Relaxed structures from a DFT study of these cases:
- an O vacancy near the interface of amorphous Al2O3 on amorphous InGa3Zn2O8
- an O vacancy with added H near the interface of amorphous Al2O3 on amorphous InGa3Zn2O8

They can include metastable forms and reference structures, such as a clean host or a free molecule. Learned potentials proposed many of the starting structures, and made any amorphous part.

A periodic cell (Al52Ga30HIn10O157Zn20, charge +1), relaxed in r2SCAN:
270
Lattice="11 0 0 0 11 0 0 0 25.3497" pbc="T T T"
Ga 8.37 3.894 0.229
O 7.87 9.375 0.238
O 0.295 9.906 0.284
In 2.523 3.904 0.424
Zn 7.557 0.327 0.708
Zn 3.616 0.69 0.684
O 5.629 7.189 0.757
Ga 9.594 9.095 0.932
Ga 5.551 5.228 0.96
Ga 3.436 7.333 1.009
O 5.793 3.19 1.207
O 3.693 5.464 1.17
O 8.947 5.456 1.166
In 10.979 6.189 1.249
O 1.518 7.724 1.208
O 8.982 2.818 1.621
O 2.996 2.303 1.68
Zn 10.93 2.877 1.687
O 3.301 10.118 1.735
O 0.374 0.996 1.758
Zn 1.454 9.708 1.898
O 8.991 10.557 2.141
O 6.274 0.354 2.183
O 0.774 4.473 2.337
O 9.87 7.799 2.338
Ga 6.039 2.098 2.62
O 6.02 5.497 2.802
Zn 8.311 6.414 2.766
O 3.935 7.829 2.778
Ga 10.301 0.388 3.144
O 7.265 7.999 3.125
Zn 8.681 3.698 3.265
Ga 5.627 7.279 3.302
Ga 2.819 2.02 3.457
Ga 3.863 9.88 3.451
In 7.292 10.016 3.463
O 0.386 9.842 3.601
O 4.648 2.548 3.868
Zn 4.767 4.578 3.891
O 0.961 6.732 3.898
O 7.276 2.461 3.95
Ga 10.722 8.084 3.961
O 2.874 0.358 4.141
Ga 1.266 4.828 4.079
O 10.02 1.85 4.283
O 8.739 5.252 4.311
Zn 2.814 7.144 4.315
O 5.425 9.802 4.412
O 1.75 2.956 4.584
O 3.113 5.214 4.684
O 8.64 10.689 4.94
O 2.957 8.92 5.042
O 5.162 7.233 5.144
Zn 1.609 10.351 5.12
Ga 8.325 1.538 5.205
Ga 5.497 2.468 5.559
O 5.913 4.275 5.622
O 10.074 8.027 5.656
Zn 10.731 2.913 5.832
O 0.533 4.716 5.834
Ga 4.629 8.863 5.961
O 6.676 1.192 6.155
In 7.83 4.998 6.207
Zn 4.834 5.864 6.388
O 8.778 2.892 6.49
In 2.458 3.873 6.518
Zn 10.755 6.339 6.583
O 4.053 2.436 6.737
In 9.119 9.582 6.683
O 0.603 10.316 6.712
O 4.54 10.451 7.006
O 7.091 9.171 7.217
O 0.964 2.479 7.432
Ga 6.318 10.824 7.373
O 9.187 5.792 7.501
O 1.307 7.056 7.542
Zn 1.547 0.634 7.725
O 3.672 5.094 7.739
O 6.332 6.02 7.652
O 4.231 8.047 7.771
Ga 0.874 8.774 7.781
O 8.847 0.266 8.058
Ga 4.442 1.909 8.448
In 8.019 2.212 8.441
O 10.128 8.914 8.489
Zn 2.916 6.725 8.627
O 6.114 1.147 8.721
Ga 3.868 9.777 8.679
In 6.201 7.831 8.762
O 3.133 0.733 8.898
Ga 5.451 4.826 8.922
O 2.056 9.466 8.966
O 7.123 3.988 9.074
Ga 0.355 2.74 9.194
Zn 8.805 5.093 9.226
O 9.631 3.216 9.513
O 0.243 0.881 9.697
O 4.493 3.292 9.66
O 5.467 9.671 9.67
O 1.601 3.97 9.796
Ga 9.598 10.921 9.753
Ga 9.533 7.932 9.907
O 4.899 6.301 9.957
O 7.793 7.404 10.022
Zn 1.88 0.03 10.357
O 10.077 6.251 10.404
Zn 6.285 0.221 10.572
O 8.204 0.967 10.557
O 2.279 6.89 10.745
Ga 3.055 3.313 10.788
O 9.85 9.485 10.999
In 0.771 5.381 11.199
O 2.981 9.847 11.366
O 2.418 1.755 11.525
In 9.12 2.556 11.639
Ga 4.106 6.364 11.603
Zn 8.032 6.337 11.678
O 5.294 1.047 12.045
O 10.981 3.48 11.982
O 3.421 4.641 12.042
Ga 2.201 8.362 11.981
O 8.229 4.481 12.118
O 6.066 6.775 12.442
Zn 3.631 0.242 12.536
O 10.26 1.064 12.84
Ga 1.032 1.626 12.808
Ga 9.877 9.156 12.849
O 8.511 7.857 12.948
O 3.54 7.501 12.993
O 0.632 8.325 13.024
H 6.105 6.055 13.091
O 0.494 5.629 13.289
Ga 6.149 1.908 13.379
O 1.926 0.12 13.517
O 8.002 2.176 13.629
O 5.95 3.74 13.592
Ga 6.824 8.286 13.608
Al 10.885 4.033 13.74
Zn 4.047 4.138 13.765
Al 7.798 4.077 13.781
O 6.591 10.066 13.758
O 1.252 2.908 14.086
Al 0.675 7.031 14.286
O 9.721 10.022 14.456
Ga 9.454 0.946 14.598
O 7.521 5.594 14.746
Al 3.753 7.499 14.834
O 4.239 5.705 15.018
O 5.518 1.394 15.095
O 5.812 7.603 15.064
O 3.374 9.309 15.075
Al 2.018 10.499 15.14
O 2.1 6.76 15.228
Al 6.488 10.878 15.3
O 10.348 7.292 15.373
O 3.306 3.437 15.507
Al 5.896 5.774 15.663
Al 8.778 6.51 15.741
Al 1.481 2.519 15.844
O 8.083 0.387 15.9
O 10.56 1.919 15.883
Al 2.559 5.127 15.894
O 2.336 0.973 16.046
O 8.276 8.241 16.049
Al 9.988 9.009 15.981
O 0.712 9.677 16.048
Al 4.81 2.701 16.178
O 0.869 4.277 16.177
Al 9.922 3.559 16.463
O 5.881 4.112 16.473
O 5.769 9.813 16.48
Al 6.624 8.233 16.738
Al 4.102 9.383 16.711
O 9.052 5.151 16.862
O 8.187 2.85 16.959
O 4.115 7.659 16.97
O 6.776 6.38 17.153
Al 7.406 4.382 17.369
Al 8.062 1.194 17.49
O 2.733 5.323 17.627
O 2.965 10.206 17.649
O 4.398 1.952 17.672
O 1.63 2.528 17.823
Al 1.216 9.629 17.78
Al 2.771 1.03 17.94
O 10.271 9.111 18.09
Al 2.977 6.995 18.158
O 1.5 7.957 18.218
O 6.625 0.604 18.323
O 10.38 3.45 18.264
Al 1.288 4.346 18.261
O 9.463 0.802 18.493
O 6.939 8.544 18.455
O 0.987 0.198 18.615
Al 0.023 1.8 18.601
O 0.211 5.726 18.575
Al 7.352 6.839 18.931
Al 9.572 5.05 19.003
Al 10.859 7.426 18.951
O 7.625 4.781 19.075
O 9.096 6.862 19.061
Al 5.235 1.555 19.223
Al 6.478 10.066 19.4
Al 9.562 10.235 19.358
O 3.505 0.928 19.68
O 4.829 9.35 19.659
O 3.568 6.819 19.786
O 1.973 4.255 20.042
O 6.069 2.914 20.128
O 6.061 6.439 20.078
O 8.065 10.063 20.232
O 0.569 1.885 20.3
Al 1.088 0.137 20.507
Al 6.233 4.702 20.535
O 5.83 0.464 20.627
O 2.205 9.729 20.593
O 9.882 4.71 20.713
O 0.29 7.489 20.672
Al 5.011 7.83 20.653
Al 3.879 10.46 20.691
Al 3.033 5.493 20.802
O 10.54 10.31 20.79
Al 1.417 3.053 21.24
O 4.464 4.606 21.383
Al 6.671 1.821 21.491
Al 1.832 8.144 21.543
Al 0.153 5.829 21.565
O 6.361 8.57 21.621
O 1.914 6.255 21.929
O 3.698 8.211 21.899
Al 7.712 9.566 21.905
O 8.348 2.349 21.98
O 7.276 4.889 22.036
O 2.787 2.447 22.249
Al 8.954 4.209 22.163
O 1.12 0.372 22.3
O 0.541 4.003 22.407
O 4.022 10.933 22.491
Al 10.726 10.167 22.613
Al 4.221 3.402 22.666
O 9.196 9.056 22.74
O 5.717 2.47 22.846
O 9.89 6.039 22.799
O 7.206 0.101 22.86
O 0.911 8.808 23.047
Al 2.588 0.828 23.055
Al 8.543 1.36 23.47
Al 6.661 5.773 23.455
O 5.084 6.386 23.456
Al 4.298 7.911 23.5
Al 5.477 10.803 23.54
Al 9.334 7.475 23.571
O 10.043 0.481 23.887
O 9.336 3.768 23.947
Al 0.102 3.989 24.076
O 7.663 7.112 24.061
O 5.469 9.142 24.161
O 4.112 3.496 24.427
O 2.175 0.574 24.712
O 2.969 8.02 24.654
Al 5.771 2.607 24.768
O 6.703 4.577 24.83
Al 1.14 8.388 24.794
O 5.191 0.873 24.909
O 7.597 1.926 24.872
O 0.981 5.185 25.009
O 10.345 7.711 25.013
O 0.572 2.614 25.089
Al 6.661 8.197 25.086
Al 0.462 0.765 25.233

A periodic cell (Al52Ga30HIn10O157Zn20, charge +1), relaxed in r2SCAN:
270
Lattice="11 0 0 0 11 0 0 0 25.3497" pbc="T T T"
Ga 8.371 3.902 0.228
O 7.874 9.383 0.226
O 0.296 9.907 0.28
In 2.522 3.902 0.435
Zn 7.573 0.339 0.718
Zn 3.627 0.682 0.697
O 5.611 7.188 0.715
Ga 9.593 9.096 0.927
Ga 5.548 5.231 0.962
Ga 3.446 7.337 1.006
O 5.8 3.196 1.208
O 3.69 5.465 1.168
O 8.951 5.461 1.157
O 1.522 7.726 1.203
In 10.986 6.193 1.262
O 8.983 2.819 1.613
O 3.002 2.296 1.682
Zn 10.927 2.872 1.694
O 3.303 10.103 1.732
O 0.373 0.992 1.763
Zn 1.452 9.704 1.9
O 8.986 10.559 2.137
O 6.27 0.355 2.179
O 0.784 4.463 2.33
O 9.862 7.801 2.328
Ga 6.033 2.098 2.622
O 6.01 5.507 2.802
Zn 8.299 6.412 2.756
O 3.935 7.817 2.782
O 7.251 8.001 3.098
Ga 10.296 0.382 3.15
Zn 8.68 3.69 3.264
Ga 5.621 7.281 3.337
Ga 2.815 2.011 3.459
Ga 3.855 9.865 3.454
In 7.282 10.014 3.463
O 0.378 9.833 3.596
O 4.641 2.543 3.868
O 7.275 2.461 3.941
Zn 4.759 4.578 3.892
O 0.939 6.718 3.873
Ga 10.704 8.078 3.96
O 2.865 0.345 4.135
Ga 1.259 4.814 4.08
O 10.011 1.849 4.28
O 8.722 5.251 4.299
Zn 2.786 7.138 4.308
O 5.418 9.778 4.411
O 1.748 2.947 4.584
O 3.101 5.215 4.68
O 8.634 10.683 4.936
O 2.945 8.91 5.034
Zn 1.598 10.345 5.121
Ga 8.309 1.53 5.2
O 5.164 7.222 5.166
Ga 5.474 2.462 5.566
O 5.891 4.268 5.618
O 10.039 8.01 5.642
Zn 10.711 2.901 5.843
O 0.515 4.7 5.827
Ga 4.608 8.848 5.973
O 6.653 1.175 6.133
In 7.805 4.999 6.193
Zn 4.793 5.856 6.405
O 8.756 2.879 6.487
In 2.436 3.865 6.527
Zn 10.74 6.328 6.585
O 4.035 2.43 6.743
In 9.104 9.572 6.687
O 0.565 10.302 6.694
O 4.513 10.445 7
O 7.07 9.167 7.215
O 0.95 2.454 7.433
Ga 6.293 10.816 7.362
O 9.172 5.761 7.484
O 1.324 7.048 7.479
Zn 1.53 0.596 7.732
O 6.307 5.999 7.651
O 3.637 5.085 7.751
O 4.203 8.037 7.777
Ga 0.854 8.748 7.758
O 8.838 0.255 8.067
In 8.006 2.211 8.436
Ga 4.423 1.909 8.456
O 10.111 8.864 8.469
O 6.101 1.146 8.705
Zn 2.874 6.702 8.695
Ga 3.845 9.771 8.675
In 6.169 7.817 8.763
O 3.119 0.737 8.911
Ga 5.43 4.822 8.931
O 2.02 9.509 8.916
O 7.107 3.979 9.102
Ga 0.349 2.727 9.19
Zn 8.756 5.121 9.23
O 9.625 3.213 9.504
O 0.217 0.877 9.72
O 4.487 3.288 9.67
O 5.447 9.667 9.66
O 1.584 3.953 9.814
Ga 9.571 10.912 9.767
Ga 9.514 7.882 9.89
O 4.85 6.297 9.953
O 7.78 7.323 9.968
Zn 1.855 0.031 10.356
O 10.055 6.207 10.383
Zn 6.272 0.21 10.55
O 8.178 0.968 10.56
O 2.112 6.916 10.635
Ga 3.058 3.349 10.806
O 9.797 9.45 10.976
In 0.75 5.385 11.199
O 2.936 9.827 11.348
O 2.417 1.781 11.547
In 9.109 2.589 11.587
Zn 7.844 6.322 11.702
Ga 4.416 6.38 11.74
Ga 2.185 8.29 11.891
O 5.263 1.004 12.029
O 10.974 3.472 12.02
O 3.469 4.699 12.027
O 8.215 4.461 12.13
O 6.072 6.876 12.414
Zn 3.587 0.219 12.509
O 10.23 1.068 12.774
Ga 1.008 1.633 12.799
Ga 9.856 9.059 12.81
O 3.499 7.485 12.974
O 8.498 7.804 12.974
O 0.627 8.303 12.996
O 0.513 5.603 13.314
Ga 6.104 1.844 13.371
O 1.899 0.129 13.521
Ga 6.738 8.244 13.51
O 7.961 2.144 13.602
O 5.906 3.668 13.61
Zn 4.049 4.18 13.744
Al 10.89 4.02 13.772
Al 7.686 4.074 13.75
O 6.597 10.048 13.762
O 1.23 2.869 14.13
Al 0.689 7.031 14.265
Ga 9.28 0.863 14.4
O 9.692 9.998 14.39
O 7.543 5.552 14.77
Al 3.752 7.521 14.802
O 4.223 5.718 15.022
O 5.508 1.365 15.108
O 5.801 7.614 15.075
O 3.357 9.319 15.093
Al 2.008 10.514 15.139
O 2.098 6.797 15.243
O 10.354 7.307 15.348
Al 6.465 10.843 15.302
O 3.334 3.454 15.522
Al 5.905 5.796 15.612
Al 8.779 6.526 15.721
O 10.517 1.764 15.83
Al 1.68 2.594 15.847
O 8.07 0.381 15.88
Al 2.594 5.185 15.904
Al 9.967 9.012 15.925
O 2.352 0.98 16.057
O 8.286 8.246 16.077
O 0.656 9.76 16.067
Al 4.848 2.701 16.179
O 0.912 4.268 16.196
Al 9.93 3.623 16.419
H 10.521 1.036 16.477
O 5.889 4.123 16.452
O 5.756 9.813 16.506
Al 6.615 8.228 16.736
Al 4.089 9.381 16.732
O 8.207 2.877 16.918
O 9.077 5.192 16.875
O 4.125 7.666 16.999
O 6.78 6.376 17.142
Al 7.415 4.422 17.339
Al 8.044 1.223 17.464
O 2.748 5.342 17.64
O 4.407 1.959 17.674
O 2.941 10.21 17.656
O 1.651 2.537 17.835
Al 1.193 9.64 17.802
Al 2.783 1.027 17.961
O 10.292 9.125 18.135
O 10.39 3.451 18.227
Al 2.982 7.016 18.175
O 1.498 7.964 18.21
O 6.637 0.622 18.321
Al 1.305 4.371 18.261
O 9.502 0.825 18.416
O 6.941 8.544 18.457
O 0.987 0.232 18.635
O 0.214 5.735 18.574
Al 0.052 1.852 18.681
Al 7.356 6.845 18.929
Al 9.572 5.065 18.997
Al 10.858 7.438 18.96
O 7.634 4.781 19.059
O 9.099 6.87 19.082
Al 5.244 1.562 19.229
Al 6.481 10.062 19.404
Al 9.579 10.268 19.354
O 4.82 9.359 19.639
O 3.509 0.936 19.688
O 3.569 6.835 19.802
O 1.979 4.271 20.049
O 6.082 2.914 20.132
O 6.062 6.437 20.071
O 8.08 10.113 20.216
O 0.579 1.907 20.353
Al 1.103 0.147 20.532
Al 6.239 4.702 20.531
O 5.83 0.465 20.622
Al 5.019 7.841 20.643
O 2.205 9.736 20.589
O 9.901 4.7 20.701
O 0.302 7.494 20.677
Al 3.887 10.459 20.698
Al 3.045 5.505 20.814
O 10.539 10.353 20.8
Al 1.44 3.083 21.269
O 4.469 4.6 21.375
Al 6.681 1.816 21.498
Al 1.841 8.154 21.548
Al 0.163 5.835 21.569
O 6.384 8.604 21.564
O 1.927 6.268 21.94
O 3.712 8.244 21.894
Al 7.729 9.594 21.889
O 8.359 2.358 21.974
O 7.284 4.894 22.029
Al 8.962 4.224 22.159
O 1.138 0.371 22.318
O 2.797 2.458 22.264
O 0.555 4.031 22.421
O 4.031 10.947 22.492
Al 10.731 10.179 22.624
Al 4.235 3.411 22.674
O 9.202 9.067 22.731
O 7.212 0.122 22.845
O 5.726 2.475 22.848
O 9.877 6.045 22.78
O 0.914 8.814 23.046
Al 2.603 0.837 23.072
Al 6.663 5.777 23.448
O 5.088 6.394 23.399
Al 8.556 1.383 23.473
Al 4.301 7.916 23.496
Al 5.486 10.814 23.538
Al 9.334 7.482 23.564
O 10.049 0.491 23.888
O 9.341 3.766 23.943
O 7.663 7.12 24.049
Al 0.105 3.992 24.088
O 5.483 9.147 24.137
O 4.118 3.505 24.433
O 2.973 8.019 24.647
O 2.184 0.576 24.725
Al 5.775 2.612 24.773
O 6.703 4.585 24.825
Al 1.142 8.387 24.794
O 5.193 0.878 24.908
O 7.6 1.932 24.872
O 0.981 5.191 25.017
O 10.348 7.712 25.004
O 0.578 2.614 25.092
Al 6.665 8.205 25.078
Al 0.47 0.765 25.242

A periodic cell (Al52Ga30HIn10O157Zn20, charge +1), relaxed in r2SCAN:
270
Lattice="11 0 0 0 11 0 0 0 25.3497" pbc="T T T"
Ga 8.365 3.889 0.224
O 7.862 9.372 0.229
O 0.289 9.899 0.282
In 2.523 3.894 0.416
Zn 7.542 0.324 0.711
Zn 3.614 0.68 0.686
O 5.618 7.178 0.736
Ga 9.584 9.092 0.925
Ga 5.547 5.225 0.962
Ga 3.431 7.322 1.01
O 5.788 3.192 1.208
O 3.686 5.453 1.17
O 8.931 5.454 1.159
O 1.51 7.715 1.209
In 10.966 6.185 1.252
O 8.985 2.814 1.61
O 2.992 2.296 1.68
Zn 10.932 2.871 1.685
O 3.286 10.113 1.738
O 0.366 0.989 1.754
Zn 1.44 9.694 1.9
O 8.971 10.553 2.135
O 6.258 0.36 2.188
O 0.753 4.473 2.347
O 9.851 7.795 2.329
Ga 6.021 2.104 2.628
O 5.999 5.503 2.81
Zn 8.287 6.415 2.754
O 3.921 7.817 2.78
Ga 10.283 0.384 3.133
O 7.242 7.999 3.123
Zn 8.682 3.699 3.25
Ga 5.607 7.28 3.33
Ga 2.799 2.018 3.457
Ga 3.838 9.881 3.457
In 7.268 10.015 3.465
O 0.358 9.832 3.592
O 7.264 2.484 3.941
O 4.626 2.55 3.877
Zn 4.734 4.583 3.884
O 0.925 6.729 3.911
Ga 10.682 8.081 3.964
O 2.844 0.357 4.144
Ga 1.24 4.827 4.09
O 9.998 1.849 4.265
O 8.726 5.254 4.296
Zn 2.779 7.146 4.31
O 5.4 9.795 4.412
O 1.733 2.956 4.585
O 3.087 5.219 4.691
O 8.611 10.699 4.937
O 2.926 8.921 5.034
Zn 1.57 10.349 5.115
Ga 8.297 1.546 5.191
O 5.138 7.239 5.166
Ga 5.461 2.483 5.575
O 5.882 4.29 5.621
O 10.01 8.019 5.648
Zn 10.72 2.885 5.814
O 0.505 4.701 5.846
Ga 4.589 8.869 5.967
O 6.644 1.202 6.141
In 7.8 4.996 6.181
Zn 4.791 5.864 6.399
O 8.759 2.89 6.478
In 2.426 3.867 6.532
Zn 10.712 6.334 6.57
In 9.088 9.599 6.686
O 0.52 10.298 6.678
O 4.04 2.461 6.773
O 4.489 10.467 6.992
O 7.048 9.199 7.208
O 0.946 2.415 7.398
Ga 6.265 10.844 7.361
O 9.137 5.79 7.484
O 1.271 7.049 7.523
Zn 1.54 0.561 7.728
O 6.278 6.039 7.677
O 3.63 5.1 7.755
O 4.165 8.069 7.787
Ga 0.813 8.756 7.764
O 8.83 0.279 8.079
In 8.001 2.223 8.43
Ga 4.424 1.953 8.494
O 10.079 8.909 8.49
O 6.095 1.171 8.714
Zn 2.871 6.727 8.676
Ga 3.824 9.813 8.675
In 6.13 7.861 8.753
O 3.125 0.77 8.927
Ga 5.391 4.852 8.936
O 1.985 9.585 8.871
O 7.066 3.986 9.048
Ga 0.327 2.697 9.138
Zn 8.695 5.112 9.204
O 9.624 3.239 9.489
O 5.425 9.709 9.65
O 0.211 0.889 9.735
O 4.467 3.322 9.724
O 1.584 3.923 9.744
Ga 9.567 10.94 9.779
Ga 9.429 7.972 9.91
O 4.79 6.302 9.99
O 7.69 7.487 10.031
Zn 1.866 0.071 10.372
O 9.9 6.265 10.379
Zn 6.292 0.225 10.547
O 8.193 1.004 10.581
O 1.997 6.95 10.575
Ga 3.015 3.368 10.836
In 0.641 5.408 10.942
O 9.799 9.498 11.017
O 2.935 9.805 11.315
O 2.412 1.776 11.554
In 9.132 2.62 11.619
Zn 7.838 6.358 11.677
Ga 4.44 6.363 11.791
Ga 2.162 8.28 11.866
O 5.3 0.977 12.048
O 10.913 3.706 11.97
O 8.115 4.473 12.031
O 3.369 4.723 12.098
O 6.075 6.881 12.444
Zn 3.665 0.131 12.513
O 10.298 1.183 12.85
Ga 1.103 1.556 12.877
Ga 9.845 9.103 12.859
O 3.445 7.446 12.981
O 8.516 7.812 12.992
O 0.62 8.296 12.99
H 1.878 5.385 13.123
O 0.935 5.619 13.299
Ga 6.164 1.821 13.384
O 1.977 0.06 13.532
O 5.871 3.647 13.54
Ga 6.759 8.244 13.54
O 8.006 2.223 13.633
Al 7.63 4.106 13.667
Al 10.924 4.056 13.743
Zn 4.029 4.086 13.783
O 6.613 10.042 13.774
O 1.307 2.937 14.05
Al 0.791 7.127 14.325
O 9.756 10.046 14.437
Ga 9.462 0.974 14.589
O 7.522 5.539 14.736
Al 3.8 7.504 14.835
O 4.232 5.69 15.012
O 5.542 1.353 15.111
O 5.804 7.594 15.083
O 3.437 9.303 15.089
Al 2.071 10.476 15.173
O 2.15 6.807 15.322
O 10.383 7.28 15.298
Al 6.522 10.843 15.316
O 3.323 3.424 15.539
Al 5.908 5.769 15.618
Al 8.821 6.474 15.642
O 10.584 1.966 15.84
Al 1.519 2.546 15.84
O 8.114 0.392 15.897
Al 2.616 5.14 15.946
O 2.332 0.98 16.036
O 8.315 8.191 16.043
Al 9.995 9 15.958
O 0.742 9.631 16.03
Al 4.841 2.678 16.178
O 0.925 4.296 16.179
O 5.9 4.095 16.434
Al 9.952 3.584 16.468
O 5.814 9.791 16.508
Al 6.658 8.195 16.732
Al 4.148 9.364 16.745
O 9.084 5.168 16.831
O 8.217 2.867 16.944
O 4.15 7.651 17.021
O 6.775 6.346 17.146
Al 7.425 4.411 17.331
Al 8.08 1.213 17.484
O 2.969 10.207 17.615
O 4.413 1.936 17.67
O 2.77 5.318 17.675
O 1.647 2.529 17.827
Al 1.224 9.616 17.777
Al 2.781 1.027 17.939
O 10.286 9.109 18.076
Al 2.997 7 18.189
O 1.515 7.954 18.238
O 6.649 0.606 18.317
O 10.403 3.455 18.261
Al 1.31 4.347 18.28
O 9.485 0.808 18.479
O 6.968 8.521 18.45
O 1.002 0.194 18.605
Al 0.043 1.802 18.601
O 0.225 5.724 18.574
Al 7.368 6.816 18.927
Al 9.586 5.048 19.012
Al 10.87 7.42 18.96
O 7.647 4.774 19.054
O 9.112 6.854 19.081
Al 5.25 1.543 19.22
Al 9.575 10.237 19.344
Al 6.496 10.049 19.383
O 4.84 9.339 19.64
O 3.516 0.915 19.674
O 3.574 6.82 19.819
O 6.084 2.902 20.127
O 1.975 4.255 20.061
O 6.07 6.423 20.072
O 8.079 10.069 20.221
O 0.581 1.878 20.299
Al 1.103 0.129 20.502
Al 6.24 4.688 20.53
O 5.837 0.449 20.619
O 2.219 9.724 20.587
O 9.899 4.695 20.716
O 0.307 7.476 20.68
Al 5.024 7.822 20.653
Al 3.897 10.449 20.689
Al 3.043 5.486 20.823
O 10.553 10.301 20.778
Al 1.42 3.045 21.25
O 4.473 4.588 21.381
Al 6.679 1.803 21.491
Al 1.847 8.141 21.546
Al 0.167 5.82 21.577
O 6.376 8.568 21.603
O 3.711 8.228 21.9
Al 7.722 9.568 21.893
O 8.355 2.342 21.978
O 7.282 4.88 22.031
O 1.928 6.252 21.952
O 2.791 2.435 22.249
Al 8.958 4.201 22.162
O 1.125 0.365 22.295
O 0.552 3.999 22.416
O 4.031 10.932 22.489
Al 10.732 10.161 22.605
Al 4.228 3.385 22.662
O 9.202 9.052 22.731
O 5.722 2.454 22.844
O 9.892 6.031 22.799
O 7.21 0.099 22.851
O 0.917 8.806 23.046
Al 2.592 0.817 23.054
Al 6.659 5.765 23.448
O 5.083 6.383 23.428
Al 8.548 1.359 23.472
Al 4.297 7.906 23.502
Al 5.481 10.8 23.539
Al 9.332 7.469 23.564
O 10.048 0.476 23.882
O 9.337 3.756 23.945
Al 0.101 3.981 24.081
O 7.662 7.106 24.052
O 5.47 9.138 24.153
O 4.113 3.486 24.423
O 2.175 0.562 24.711
O 2.966 8.009 24.655
Al 5.771 2.603 24.768
O 6.697 4.569 24.823
Al 1.136 8.38 24.794
O 5.193 0.866 24.913
O 7.595 1.92 24.871
O 0.975 5.178 25.018
O 10.341 7.705 25.008
O 0.578 2.606 25.089
Al 6.659 8.189 25.078
Al 0.462 0.756 25.231
